Relaxed structures: GaSb/AlAs0.5Sb0.5 on In0.55Ga0.45As(001)

Each layer is strained to the substrate's lattice, and an alloy is one quasirandom cell.

Bulk GaSb, strained in its (001) plane (GaSb), relaxed in r2SCAN+rVV10:
{"group": "I-4m2", "cell": {"a": 4.165, "c": 6.299}, "sites": [["Ga", "2a", 0, 0, 0], ["Sb", "2d", 0, 0.5, 0.75]]}

Bulk AlAs0.5Sb0.5, strained in its (001) plane (AlAs0.5Sb0.5), relaxed in r2SCAN+rVV10:
{"group": "C2", "cell": {"a": 11.78, "b": 11.78, "c": 11.855, "beta": 90.0}, "sites": [["Al", "2a", 0, 0.2484, 0], ["Al", "2a", 0, 0.7645, 0], ["Al", "2b", 0, 0.2365, 0.5], ["Al", "2b", 0, 0.7497, 0.5], ["Al", "4c", 0.0056, 0.0068, 0.7598], ["Al", "4c", 0.0078, 0.4919, 0.7603], ["Al", "4c", 0.2359, 0.2499, 0.7507], ["Al", "4c", 0.2419, 0.0073, 0.5103], ["Al", "4c", 0.2433, 0.994, 0.0082], ["Al", "4c", 0.2493, 0.2505, 0.2307], ["As", "4c", 0.1193, 0.1253, 0.6307], ["As", "4c", 0.1212, 0.1248, 0.1199], ["As", "4c", 0.1251, 0.88, 0.8797], ["As", "4c", 0.1257, 0.3699, 0.8812], ["Sb", "4c", 0.1251, 0.3711, 0.3706], ["Sb", "4c", 0.1256, 0.8789, 0.3701], ["Sb", "4c", 0.1282, 0.6252, 0.1207], ["Sb", "4c", 0.1301, 0.6247, 0.63]]}

A superlattice of the two layers (24 Al, 14 As, 24 Ga and 34 Sb atoms), relaxed in r2SCAN:
96
Lattice="8.3297 0 0 0 8.3297 0 0 0 36.699" pbc="T T T"
Ga 8.306 0.008 0.716
Ga 4.164 4.073 0.743
Ga 0 4.16 0.685
Ga 4.191 0.085 0.779
Sb 2.069 0.015 2.307
Sb 2.068 4.147 2.305
Sb 6.261 4.148 2.307
Sb 6.264 0.019 2.352
Ga 2.058 2.081 3.909
Ga 6.272 2.095 3.927
Ga 2.084 6.247 3.876
Ga 6.247 6.237 3.891
Sb 0.005 2.087 5.521
Sb 4.161 2.086 5.476
Sb 0.004 6.243 5.475
Sb 4.162 6.244 5.474
Ga 4.165 0 7.062
Ga 0.003 4.176 7.084
Ga 4.164 4.165 7.067
Ga 0 8.318 7.077
Sb 2.087 4.168 8.66
Sb 6.244 4.168 8.661
Sb 2.086 8.326 8.659
Sb 6.244 8.326 8.659
Ga 2.083 2.084 10.243
Ga 6.247 2.082 10.249
Ga 2.084 6.245 10.247
Ga 6.246 6.248 10.252
Sb 0.004 2.085 11.833
Sb 4.161 2.085 11.834
Sb 0.004 6.244 11.834
Sb 4.161 6.243 11.831
Ga 0.014 0 13.414
Ga 4.166 4.168 13.424
Ga 8.329 4.165 13.428
Ga 4.151 8.325 13.409
Sb 2.086 4.171 15.015
Sb 6.244 4.168 15.015
Sb 2.087 8.324 15.019
Sb 6.244 8.325 14.965
Ga 2.095 2.086 16.596
Ga 6.232 2.055 16.56
Ga 2.082 6.244 16.619
Ga 6.249 6.274 16.577
Sb 8.311 2.06 18.135
Sb 4.182 2.064 18.185
Sb 4.185 6.268 18.188
Sb 8.311 6.266 18.186
Al 8.228 4.137 19.729
Al 4.166 0.001 19.838
Al 8.324 0.025 19.806
Al 4.277 4.166 19.764
As 2.063 0.024 21.208
As 6.262 0.015 21.203
As 6.269 4.144 21.226
Sb 2.071 4.152 21.236
Al 6.257 2.066 22.63
Al 6.327 6.256 22.563
Al 2.077 1.968 22.736
Al 1.982 6.373 22.671
As 4.202 2.029 24.06
As 8.296 2.046 24.064
Sb 4.19 6.276 24.124
As 8.284 6.29 24.072
Al 8.318 4.163 25.394
Al 8.229 0.011 25.508
Al 4.167 4.019 25.514
Al 4.283 0.123 25.631
Sb 2.052 0.04 27.067
As 6.297 0.054 27.051
Sb 2.038 4.115 27.06
Sb 6.283 4.133 27.067
Al 6.254 6.38 28.484
Al 6.359 1.97 28.61
Al 2.086 6.243 28.611
Al 1.949 2.076 28.737
Sb 4.197 2.047 30.153
As 8.275 2.033 30.168
Sb 4.214 6.291 30.159
Sb 8.289 6.277 30.156
Al 8.205 4.045 31.591
Al 8.318 0.103 31.713
Al 4.311 4.163 31.707
Al 4.168 0.011 31.826
As 2.041 0.048 33.146
Sb 2.054 4.138 33.097
As 6.283 0.034 33.157
As 6.3 4.126 33.162
Al 1.95 6.349 34.544
Al 6.367 6.252 34.482
Al 6.259 2.071 34.597
Al 2.078 2.004 34.661
As 4.183 2.062 35.998
As 8.317 2.068 36.006
Sb 4.175 6.26 35.969
As 8.307 6.267 36.006
